Relaxed crystal structures

Na3Sr3GaAs4 (P63mc), relaxed in r2SCAN+rVV10:
{"group": "P6_3mc", "cell": {"a": 9.558, "c": 7.522}, "sites": [["Na", "6c", 0.1354, 0.8646, 0], ["Sr", "6c", 0.4782, 0.5218, 0.3306], ["Ga", "2b", "1/3", "2/3", 0.7042], ["As", "2b", "1/3", "2/3", 0.0473], ["As", "6c", 0.1887, 0.8113, 0.6098]]}

SrPt4As6 (C2/c), relaxed in r2SCAN+rVV10:
{"group": "C2/c", "cell": {"a": 8.604, "b": 8.347, "c": 11.995, "beta": 90.94}, "sites": [["Sr", "4e", 0, 0.0954, 0.25], ["Pt", "4a", 0, 0, 0], ["Pt", "4b", 0, 0.5, 0], ["Pt", "8f", 0.2149, 0.2097, 0.7504], ["As", "8f", 0.116, 0.4811, 0.6918], ["As", "8f", 0.1309, 0.2463, 0.9455], ["As", "8f", 0.2484, 0.371, 0.4436]]}
